Relaxed point defects in InSe (R-3m)

Each is one defect in a periodic cell, named by the atoms that it adds and removes. Nearby atoms may have rearranged, and its site needn't be the most stable one. Unless it was free, the lattice is the bulk crystal's, which may come from another functional.

In in place of one Se atom (In25Se23, charge -3), relaxed in r2SCAN+rVV10:
48
Lattice="-8.0483 2.3233 -8.4413 -2.0121 -8.1317 -8.4413 -10.0604 1.1617 8.4413" pbc="T T T"
In -10.107 -5.814 -15.577
In -10.081 -5.837 -11.994
Se -5.992 -5.782 -11.064
Se -12.133 -2.285 -11.064
Se -8.035 -2.278 -11.023
In -8.387 -4.843 -9.957
In -11.733 -4.784 -9.922
In -10.102 -1.179 -9.851
In -16.038 -4.664 -9.782
In -7.991 -4.658 -7.157
In -12.142 -4.559 -7.128
In -4.059 -4.587 -7.051
In -10.108 -1.242 -7.075
In -16.049 -4.618 -7.008
In -5.998 -1.217 -7.038
In -14.132 -1.185 -6.945
Se -8.062 -0.013 -5.873
Se -8.118 -6.996 -5.797
Se -4.061 -6.966 -5.842
Se -18.168 -3.49 -5.843
Se -10.038 -3.514 -5.776
Se -12.066 0.015 -5.787
Se -6.012 -3.469 -5.685
Se -14.143 -3.469 -5.62
Se -16.097 -0.07 -5.586
Se -10.083 -1.208 -2.657
Se -2.038 -1.156 -2.656
Se -8.021 -4.654 -2.575
Se -12.016 -4.638 -2.6
Se -6.046 -1.23 -2.619
Se -14.056 -1.136 -2.626
Se -16.066 2.332 -2.599
Se -12.071 2.334 -2.607
In -8.067 0.328 -1.505
In -14.083 -3.477 -1.387
In -16.094 -0.022 -1.363
In -12.021 0.02 -1.383
In -4.089 0.023 -1.425
In -6.016 -3.476 -1.293
In -10.011 -3.436 -1.344
In -8.108 -0.134 1.303
In -9.998 -3.417 1.429
In -12.03 0.047 1.402
In -4.122 0.017 1.357
Se -10.049 1.204 2.648
Se -12.07 -2.303 2.655
Se -14.083 1.168 2.673
In -10.081 1.144 6.993

In in place of one Se atom (In25Se23, charge +2, atomic moments summing to 0.6 μB), relaxed in r2SCAN+rVV10:
48
Lattice="-8.0483 2.3233 -8.4413 -2.0121 -8.1317 -8.4413 -10.0604 1.1617 8.4413" pbc="T T T"
In -10.066 -5.766 -15.85
In -10.289 -5.885 -12.367
Se -6.062 -5.852 -11.07
Se -12.064 -2.387 -11.065
Se -8.104 -2.587 -11.001
In -16.152 -4.65 -9.842
In -10.024 -1.217 -9.83
In -8.181 -4.978 -9.688
In -12.268 -4.521 -9.569
In -4.019 -4.557 -7.087
In -5.985 -1.161 -7.084
In -16.131 -4.676 -7.043
In -10.132 -1.15 -7.046
In -14.103 -1.148 -7.041
In -8.013 -4.663 -6.89
In -12.024 -4.645 -6.775
Se -3.984 -6.994 -5.96
Se -18.25 -3.52 -5.855
Se -8.054 0.121 -5.938
Se -14.153 -3.47 -5.766
Se -10.005 -3.41 -5.669
Se -5.993 -3.431 -5.729
Se -12.101 -0.012 -5.727
Se -7.963 -6.992 -5.636
Se -8.062 -4.643 -2.657
Se -12.043 -4.538 -2.748
Se -2.026 -1.263 -2.746
Se -14.029 -1.147 -2.669
Se -6.065 -1.116 -2.668
Se -16.048 2.228 -2.744
Se -12.015 2.369 -2.609
Se -9.868 -0.948 -2.508
In -14.096 -3.48 -1.433
In -6.069 -3.453 -1.396
In -10.034 -3.409 -1.409
In -16.121 -0.1 -1.441
In -3.978 -0.065 -1.428
In -12.042 0.028 -1.356
In -7.825 0.256 -1.209
In -10.113 -3.439 1.388
In -4.084 -0.067 1.366
In -12.082 0.017 1.428
In -8.002 0.024 1.592
Se -8.086 -2.372 2.698
Se -12.093 -2.311 2.695
Se -14.101 1.173 2.695
Se -10.078 1.134 2.777
In -10.043 1.178 6.731

In in place of one Se atom (In25Se23, charge -2, atomic moments summing to 0.6 μB), loosely relaxed in r2SCAN+rVV10:
48
Lattice="-8.0483 2.3233 -8.4413 -2.0121 -8.1317 -8.4413 -10.0604 1.1617 8.4413" pbc="T T T"
In -10.1 -5.812 -15.54
In -10.094 -5.816 -11.782
Se -5.921 -5.801 -11.101
Se -12.122 -2.227 -11.096
Se -7.99 -2.214 -11.062
In -11.94 -4.708 -10.021
In -8.211 -4.749 -10.036
In -10.07 -1.162 -9.859
In -16.088 -4.64 -9.74
In -12.124 -4.6 -7.191
In -8.02 -4.644 -7.214
In -10.084 -1.19 -7.071
In -16.077 -4.617 -6.956
In -4.049 -4.615 -7.006
In -14.104 -1.168 -6.953
In -6.02 -1.182 -6.981
Se -8.112 -6.964 -5.852
Se -10.06 -3.515 -5.854
Se -4.042 -6.983 -5.773
Se -12.058 0.027 -5.773
Se -8.074 0.02 -5.778
Se -18.186 -3.52 -5.726
Se -14.079 -3.478 -5.677
Se -6.065 -3.496 -5.725
Se -5.983 -1.26 -2.655
Se -2.009 -1.152 -2.671
Se -12.021 -4.659 -2.605
Se -8.022 -4.651 -2.567
Se -10.142 -1.3 -2.647
Se -14.096 -1.168 -2.597
Se -16.076 2.342 -2.588
Se -12.192 2.31 -2.639
In -8.063 0.146 -1.608
In -12.052 0.001 -1.393
In -4.05 0.014 -1.431
In -14.057 -3.501 -1.349
In -10.033 -3.511 -1.296
In -6.016 -3.478 -1.291
In -16.085 0.013 -1.316
In -8.078 -0.066 1.229
In -12.044 0.032 1.393
In -4.082 0.022 1.362
In -10.032 -3.47 1.485
Se -10.027 1.198 2.596
Se -12.077 -2.295 2.685
Se -14.066 1.161 2.702
Se -8.047 -2.319 2.763
In -10.08 1.143 7.021

Se in place of one In atom (In23Se25, charge -1), loosely relaxed in r2SCAN+rVV10:
48
Lattice="-8.0483 2.3233 -8.4413 -2.0121 -8.1317 -8.4413 -10.0604 1.1617 8.4413" pbc="T T T"
Se -10.091 -5.084 -15.709
Se -10.058 -5.801 -11.169
Se -6.044 -5.844 -11.118
Se -12.048 -2.337 -11.076
Se -8.055 -2.298 -11.046
In -8.057 -4.66 -9.852
In -12.055 -4.68 -9.843
In -16.079 -4.647 -9.733
In -10.064 -1.205 -9.707
In -11.998 -4.685 -7.072
In -8.006 -4.657 -7.062
In -4.044 -4.578 -7.148
In -16.039 -4.653 -6.956
In -14.086 -1.191 -7.04
In -9.952 -1.142 -6.924
In -6.135 -1.116 -6.901
Se -4.116 -6.995 -6.046
Se -8.055 -6.996 -5.815
Se -10.021 -3.558 -5.779
Se -13.954 -3.509 -5.79
Se -6.015 -3.53 -5.764
Se -12.084 -0.022 -5.779
Se -8.06 -0.096 -5.595
Se -17.713 -3.367 -5.517
Se -12.078 -4.576 -2.746
Se -10.114 -1.188 -2.66
Se -6.082 -1.23 -2.73
Se -14.168 -1.08 -2.675
Se -12.091 2.327 -2.651
Se -8.055 -4.69 -2.637
Se -2.026 -1.224 -2.621
Se -16.173 2.373 -2.464
In -14.096 -3.437 -1.476
In -4.097 -0.059 -1.472
In -8.068 -0.004 -1.475
In -10.072 -3.509 -1.358
In -6.041 -3.517 -1.385
In -12.112 -0.013 -1.394
In -16.138 0.002 -1.243
In -4.154 -0.119 1.281
In -8.046 -0.005 1.314
In -10.057 -3.63 1.427
In -12.076 -0.052 1.388
Se -12.078 -2.389 2.634
Se -8.031 -2.275 2.603
Se -10.05 1.114 2.625
Se -14.043 1.116 2.685
In -10.207 1.289 7.05

Se in place of one In atom (In23Se25, charge -3), relaxed in r2SCAN+rVV10:
48
Lattice="-8.0483 2.3233 -8.4413 -2.0121 -8.1317 -8.4413 -10.0604 1.1617 8.4413" pbc="T T T"
Se -10.061 -5.779 -11.22
Se -6.018 -5.893 -11.037
Se -12.027 -2.27 -11.018
Se -8.077 -2.278 -11.038
In -12.039 -4.658 -9.869
In -8.066 -4.665 -9.866
In -16.213 -4.612 -9.715
In -10.035 -1.131 -9.666
Se -1.931 -7.418 -7.768
In -3.815 -5.12 -7.092
In -12.003 -4.691 -7.106
In -7.982 -4.674 -7.092
In -14.128 -1.169 -7.018
In -6.165 -1.114 -6.97
In -16.26 -4.643 -6.928
In -9.949 -1.095 -6.885
Se -5.912 -3.54 -6.015
Se -8.137 -7.007 -5.878
Se -14.014 -3.552 -5.907
Se -10.01 -3.556 -5.831
Se -12.112 -0.07 -5.72
Se -8.027 -0.072 -5.585
Se -4.436 -6.823 -5.279
Se -17.589 -3.251 -5.279
Se -12.07 -4.419 -2.92
Se -16.065 2.344 -2.757
Se -2.041 -1.199 -2.651
Se -10.099 -1.119 -2.686
Se -8.026 -4.654 -2.648
Se -14.192 -1.131 -2.623
Se -5.967 -1.14 -2.571
Se -12.156 2.325 -2.514
In -12.066 -6.77 -1.755
In -8.065 0.057 -1.466
In -14.06 -3.487 -1.382
In -10.076 -3.462 -1.405
In -12.132 -0.054 -1.363
In -6.038 -3.483 -1.341
In -16.16 0.102 -1.306
In -3.948 -0.021 -1.213
In -10.243 -3.918 1.337
In -8.092 -0.027 1.298
In -12.131 -0.153 1.398
In -3.896 -0.004 1.579
Se -8.146 -2.322 2.491
Se -12.07 -2.466 2.631
Se -14.085 1.096 2.646
Se -10.114 1.104 2.584

Se in place of one In atom (In23Se25, charge -2, atomic moments summing to 0.6 μB), relaxed in r2SCAN+rVV10:
48
Lattice="-8.0483 2.3233 -8.4413 -2.0121 -8.1317 -8.4413 -10.0604 1.1617 8.4413" pbc="T T T"
Se -9.967 -5.118 -16.084
Se -10.057 -5.8 -11.169
Se -6.029 -5.875 -11.072
Se -12.049 -2.315 -11.062
Se -8.073 -2.29 -11.044
In -12.055 -4.67 -9.853
In -8.053 -4.66 -9.857
In -16.169 -4.635 -9.72
In -10.062 -1.168 -9.7
In -3.976 -4.802 -7.076
In -12.022 -4.672 -7.085
In -8.008 -4.659 -7.073
In -14.113 -1.171 -7.03
In -16.213 -4.621 -6.925
In -9.962 -1.104 -6.912
In -6.147 -1.112 -6.944
Se -14.013 -3.524 -5.852
Se -8.074 -6.987 -5.824
Se -10.029 -3.543 -5.811
Se -5.991 -3.531 -5.845
Se -4.085 -7.006 -5.69
Se -12.106 -0.041 -5.742
Se -8.044 -0.097 -5.591
Se -17.673 -3.284 -5.328
Se -12.079 -4.495 -2.851
Se -10.098 -1.16 -2.656
Se -2.064 -1.229 -2.67
Se -16.096 2.326 -2.665
Se -8.052 -4.674 -2.636
Se -6.014 -1.182 -2.642
Se -14.169 -1.134 -2.629
Se -12.131 2.341 -2.593
In -8.059 0.015 -1.453
In -14.072 -3.495 -1.407
In -10.089 -3.504 -1.371
In -6.043 -3.504 -1.367
In -12.118 -0.021 -1.389
In -16.146 0.041 -1.287
In -4.016 -0.041 -1.322
In -8.05 -0.006 1.324
In -10.175 -3.778 1.403
In -12.103 -0.061 1.386
In -3.984 -0.034 1.458
Se -8.099 -2.296 2.543
Se -12.082 -2.388 2.63
Se -10.075 1.125 2.609
Se -14.075 1.122 2.665
In -10.123 1.286 6.789
